Relaxed structures from a DFT study of these cases:
- O in place of one Ti atom 1.0 Å below the Si-terminated C54-TiSi2(111) surface; axes a < b < c
- O in place of one Ti atom 1.8 Å below the Si-terminated C54-TiSi2(111) surface; axes a < b < c
- O in place of one Ti atom 4.7 Å below the Si-terminated C54-TiSi2(111) surface; axes a < b < c

They can include metastable forms, forms that only their symmetry keeps from distorting, and reference structures, such as a clean host or a free molecule. Many lattices were held, and may come from another functional. Learned potentials proposed many of the starting structures, and made any amorphous part.

A slab (1 O, 36 Si and 17 Ti atoms), relaxed in rev-vdW-DF2 with the first 15 atoms held:
54
Lattice="7.6399 0 0 -3.5942 8.9087 0 0 0 24.4" pbc="T T F"
Si 1.923 2.756 5.5
Si -1.822 5.725 5.5
Si 2.073 8.695 5.5
Si 4.988 2.775 6.434
Si 1.243 5.744 6.434
Si -2.502 8.714 6.434
Ti 3.425 0.784 6.756
Ti -0.319 3.754 6.756
Ti 3.576 6.724 6.756
Ti 6.49 0.804 7.689
Ti 2.746 3.773 7.689
Ti -0.999 6.743 7.689
Si 1.183 1.783 8.011
Si 5.079 4.752 8.011
Si 1.334 7.722 8.011
Si 4.261 1.824 8.927
Si 0.519 4.799 8.921
Si 4.407 7.772 8.931
Si -1.105 2.863 9.199
Si 2.791 5.832 9.207
Si -0.952 8.804 9.217
Si 1.94 2.848 10.149
Si -1.804 5.837 10.136
Si 2.106 8.787 10.139
Ti 0.398 0.856 10.53
Ti 4.272 3.845 10.482
Ti 0.538 6.799 10.512
Ti 3.438 0.893 11.434
Ti -0.313 3.895 11.397
Ti 3.587 6.844 11.413
Si 5.791 1.826 11.687
Si 2.036 4.814 11.719
Si -1.721 7.794 11.738
Si 1.246 1.929 12.711
Si 5.115 4.873 12.68
Si 1.411 7.865 12.705
Si 3.51 2.951 12.944
Si -0.236 5.909 13.017
Si 3.716 8.878 13.067
Si -1.1 3.033 13.626
Si 2.805 5.971 13.743
Si -0.801 8.812 13.81
Ti 5.042 1.037 14.285
Ti 1.241 3.954 14.328
Ti -2.482 6.855 14.352
Ti 4.333 3.881 15.138
Ti 0.626 6.979 15.187
Si 2.629 1.906 15.33
Si 3.036 8.164 15.383
Si -0.97 5.014 15.532
Si -0.885 2.628 15.876
Si 2.671 5.596 16.062
O -3.035 8.03 16.123
Si -1.364 8.597 16.173

A slab (1 O, 36 Si and 17 Ti atoms), relaxed in rev-vdW-DF2 with the first 15 atoms held:
54
Lattice="7.6399 0 0 -3.5942 8.9087 0 0 0 24.4" pbc="T T F"
Si 1.923 2.756 5.5
Si -1.822 5.725 5.5
Si 2.073 8.695 5.5
Si 4.988 2.775 6.434
Si 1.243 5.744 6.434
Si -2.502 8.714 6.434
Ti 3.425 0.784 6.756
Ti -0.319 3.754 6.756
Ti 3.576 6.724 6.756
Ti 6.49 0.804 7.689
Ti 2.746 3.773 7.689
Ti -0.999 6.743 7.689
Si 1.183 1.783 8.011
Si 5.079 4.752 8.011
Si 1.334 7.722 8.011
Si 4.254 1.828 8.928
Si 0.508 4.795 8.935
Si 4.414 7.765 8.929
Si -1.105 2.852 9.225
Si 2.786 5.83 9.207
Si -0.948 8.791 9.214
Si 1.945 2.855 10.133
Si -1.8 5.837 10.143
Si 2.097 8.801 10.134
Ti 0.401 0.857 10.522
Ti 4.281 3.843 10.492
Ti 0.545 6.807 10.519
Ti 3.443 0.897 11.408
Ti -0.317 3.858 11.435
Ti 3.564 6.87 11.406
Si 5.79 1.843 11.725
Si 2.041 4.803 11.718
Si -1.712 7.774 11.77
Si 1.272 1.916 12.724
Si 5.157 4.874 12.679
Si 1.373 7.959 12.782
Si 3.536 2.958 12.954
Si -0.223 5.911 12.965
Si 3.736 8.887 12.99
Si 2.829 5.939 13.696
Si -0.754 8.866 13.78
Si -1.018 2.896 13.858
Ti 1.343 3.953 14.316
Ti -2.47 6.88 14.345
Ti 4.343 4.07 15.117
Ti 0.585 6.878 15.15
Ti 0.47 1.033 15.193
Si 2.708 8.226 15.302
Si 2.833 1.981 15.43
Si -0.932 4.847 15.459
Si 2.823 5.86 16.043
Si -1.151 8.504 16.102
Si 6.112 2.447 16.178
O 4.335 2.326 16.276

A slab (1 O, 36 Si and 17 Ti atoms), relaxed in rev-vdW-DF2 with the first 15 atoms held:
54
Lattice="7.6399 0 0 -3.5942 8.9087 0 0 0 24.4" pbc="T T F"
Si 1.923 2.756 5.5
Si -1.822 5.725 5.5
Si 2.073 8.695 5.5
Si 4.988 2.775 6.434
Si 1.243 5.744 6.434
Si -2.502 8.714 6.434
Ti 3.425 0.784 6.756
Ti -0.319 3.754 6.756
Ti 3.576 6.724 6.756
Ti 6.49 0.804 7.689
Ti 2.746 3.773 7.689
Ti -0.999 6.743 7.689
Si 1.183 1.783 8.011
Si 5.079 4.752 8.011
Si 1.334 7.722 8.011
Si 4.255 1.837 8.928
Si 0.507 4.797 8.935
Si 4.418 7.763 8.928
Si -1.103 2.859 9.224
Si 2.787 5.828 9.205
Si -0.947 8.794 9.215
Si 1.95 2.86 10.133
Si -1.801 5.838 10.148
Si 2.103 8.791 10.128
Ti 0.4 0.865 10.507
Ti 4.286 3.838 10.516
Ti 0.546 6.81 10.512
Ti 3.442 0.909 11.41
Ti 3.573 6.861 11.396
Ti -0.318 3.859 11.456
Si 5.792 1.826 11.692
Si 2.04 4.795 11.719
Si -1.716 7.787 11.769
Si 1.267 1.927 12.71
Si 5.163 4.878 12.7
Si 1.377 7.972 12.758
Si 3.529 2.966 13.014
Si -0.22 5.93 12.967
Si 3.726 8.896 12.955
Si 2.827 5.952 13.679
Si -1.117 2.84 13.833
Si -0.771 8.893 13.768
Ti 1.287 3.973 14.292
Ti -2.483 6.905 14.325
Ti 0.524 1.003 15.124
Ti 0.637 6.971 15.123
Ti 4.424 3.955 15.241
Si 2.807 8.183 15.335
Si -0.939 5.089 15.437
Si 2.667 2.089 15.585
Si 2.846 5.82 16.01
Si -1.132 8.527 16.086
Si -0.727 2.903 16.188
O 3.965 2.572 16.477

A slab (1 O, 36 Si and 17 Ti atoms), relaxed in rev-vdW-DF2 with the first 15 atoms held:
54
Lattice="7.6399 0 0 -3.5942 8.9087 0 0 0 24.4" pbc="T T F"
Si 1.923 2.756 5.5
Si -1.822 5.725 5.5
Si 2.073 8.695 5.5
Si 4.988 2.775 6.434
Si 1.243 5.744 6.434
Si -2.502 8.714 6.434
Ti 3.425 0.784 6.756
Ti -0.319 3.754 6.756
Ti 3.576 6.724 6.756
Ti 6.49 0.804 7.689
Ti 2.746 3.773 7.689
Ti -0.999 6.743 7.689
Si 1.183 1.783 8.011
Si 5.079 4.752 8.011
Si 1.334 7.722 8.011
Si 4.255 1.843 8.918
Si 0.514 4.793 8.931
Si 4.415 7.765 8.93
Si -1.091 2.878 9.192
Si 2.783 5.834 9.222
Si -0.951 8.79 9.208
Si -1.801 5.827 10.147
Si 1.94 2.864 10.153
Si 2.106 8.751 10.155
Ti 0.409 0.859 10.521
Ti 4.253 3.872 10.494
Ti 0.523 6.779 10.505
Ti 3.435 0.895 11.386
Ti 3.562 6.874 11.447
Si 5.726 1.908 11.461
Ti -0.321 3.82 11.478
Si 2.045 4.799 11.782
Si -1.665 7.747 11.754
Si 1.332 1.917 12.704
Si 5.125 4.9 12.696
Si 1.333 7.821 12.716
Si 3.58 2.923 12.998
Si -0.23 5.864 13.032
Si 3.855 8.863 12.959
Si 6.419 2.755 13.771
Si 2.817 6.002 13.804
Si -0.693 8.883 13.763
O 6.436 0.991 13.988
Ti -2.452 6.929 14.317
Ti 1.258 3.926 14.355
Ti 0.53 1.006 15.184
Ti 4.481 3.961 15.159
Ti 0.732 7.029 15.171
Si 2.885 2.057 15.481
Si -0.893 5.257 15.589
Si 3.06 7.85 15.723
Si -0.898 3 16.124
Si 2.733 5.504 16.121
Si -0.997 8.648 16.109

A slab (1 O, 36 Si and 17 Ti atoms), relaxed in rev-vdW-DF2 with the first 15 atoms held:
54
Lattice="7.6399 0 0 -3.5942 8.9087 0 0 0 24.4" pbc="T T F"
Si 1.923 2.756 5.5
Si -1.822 5.725 5.5
Si 2.073 8.695 5.5
Si 4.988 2.775 6.434
Si 1.243 5.744 6.434
Si -2.502 8.714 6.434
Ti 3.425 0.784 6.756
Ti -0.319 3.754 6.756
Ti 3.576 6.724 6.756
Ti 6.49 0.804 7.689
Ti 2.746 3.773 7.689
Ti -0.999 6.743 7.689
Si 1.183 1.783 8.011
Si 5.079 4.752 8.011
Si 1.334 7.722 8.011
Si 4.248 1.865 8.84
Si 0.527 4.78 8.937
Si 4.47 7.792 8.915
Si 2.799 5.858 9.198
Si -1.12 2.857 9.254
Si -0.866 8.834 9.358
Si 1.881 2.894 10.09
Si 2.114 8.741 10.117
Si -1.764 5.863 10.154
Ti 0.326 0.883 10.497
Ti 4.289 3.881 10.485
Ti 0.591 6.772 10.536
Ti -0.285 3.888 11.439
Ti 3.657 6.814 11.43
O 4.185 2.252 11.727
Si -1.609 7.923 11.652
Si 2.067 4.805 11.753
Si 5.822 1.641 11.912
Si 1.145 1.897 12.686
Si 1.497 7.838 12.746
Si 5.219 4.94 12.763
Si -0.177 5.92 13.011
Si 3.792 8.769 13.047
Si 3.434 2.48 13.306
Si 2.861 0.025 13.689
Si -1.074 2.985 13.748
Si 2.95 5.862 13.767
Ti 1.35 3.872 14.334
Ti -2.343 6.948 14.427
Ti 5.147 0.897 14.579
Ti 4.443 3.953 15.144
Ti 0.575 1.005 15.158
Ti 0.731 6.943 15.158
Si -0.858 5.045 15.506
Si 3.065 7.989 15.555
Si 2.809 2.195 15.865
Si -1.034 2.728 16.101
Si 2.833 5.651 16.127
Si -0.851 8.705 16.064

A slab (1 O, 36 Si and 17 Ti atoms), relaxed in rev-vdW-DF2 with the first 15 atoms held:
54
Lattice="7.6399 0 0 -3.5942 8.9087 0 0 0 24.4" pbc="T T F"
Si 1.923 2.756 5.5
Si -1.822 5.725 5.5
Si 2.073 8.695 5.5
Si 4.988 2.775 6.434
Si 1.243 5.744 6.434
Si -2.502 8.714 6.434
Ti 3.425 0.784 6.756
Ti -0.319 3.754 6.756
Ti 3.576 6.724 6.756
Ti 6.49 0.804 7.689
Ti 2.746 3.773 7.689
Ti -0.999 6.743 7.689
Si 1.183 1.783 8.011
Si 5.079 4.752 8.011
Si 1.334 7.722 8.011
Si 4.307 1.873 8.889
Si 0.517 4.788 8.939
Si 4.397 7.744 8.934
Si -1.023 8.849 9.057
Si -1.071 2.85 9.22
Si 2.794 5.814 9.219
Si 1.924 2.897 10.133
Si -1.8 5.807 10.138
Si 2.173 8.769 10.132
Ti 0.395 0.864 10.496
Ti 4.285 3.842 10.504
Ti 0.532 6.818 10.514
O -0.825 8.727 10.781
Ti -0.311 3.855 11.42
Ti 3.612 6.817 11.419
Si 5.618 1.797 11.714
Si 2.044 4.784 11.753
Si -1.694 7.64 11.855
Si 1.237 1.917 12.698
Si 5.16 4.845 12.719
Si 1.467 7.812 12.76
Si 3.567 2.81 12.922
Si -0.206 5.898 12.99
Si 3.701 8.87 12.969
Si -1.01 2.898 13.703
Si 2.765 0.056 13.769
Si 2.889 5.891 13.756
Ti 5.082 0.952 14.418
Ti 1.313 3.907 14.372
Ti -2.413 6.908 14.357
Ti 0.5 0.985 15.13
Ti 4.404 3.968 15.116
Ti 0.662 6.925 15.168
Si 2.833 2.049 15.473
Si -0.928 5.052 15.506
Si 2.986 7.981 15.482
Si -1.081 2.727 16.066
Si 2.77 5.645 16.114
Si -0.986 8.621 16.132
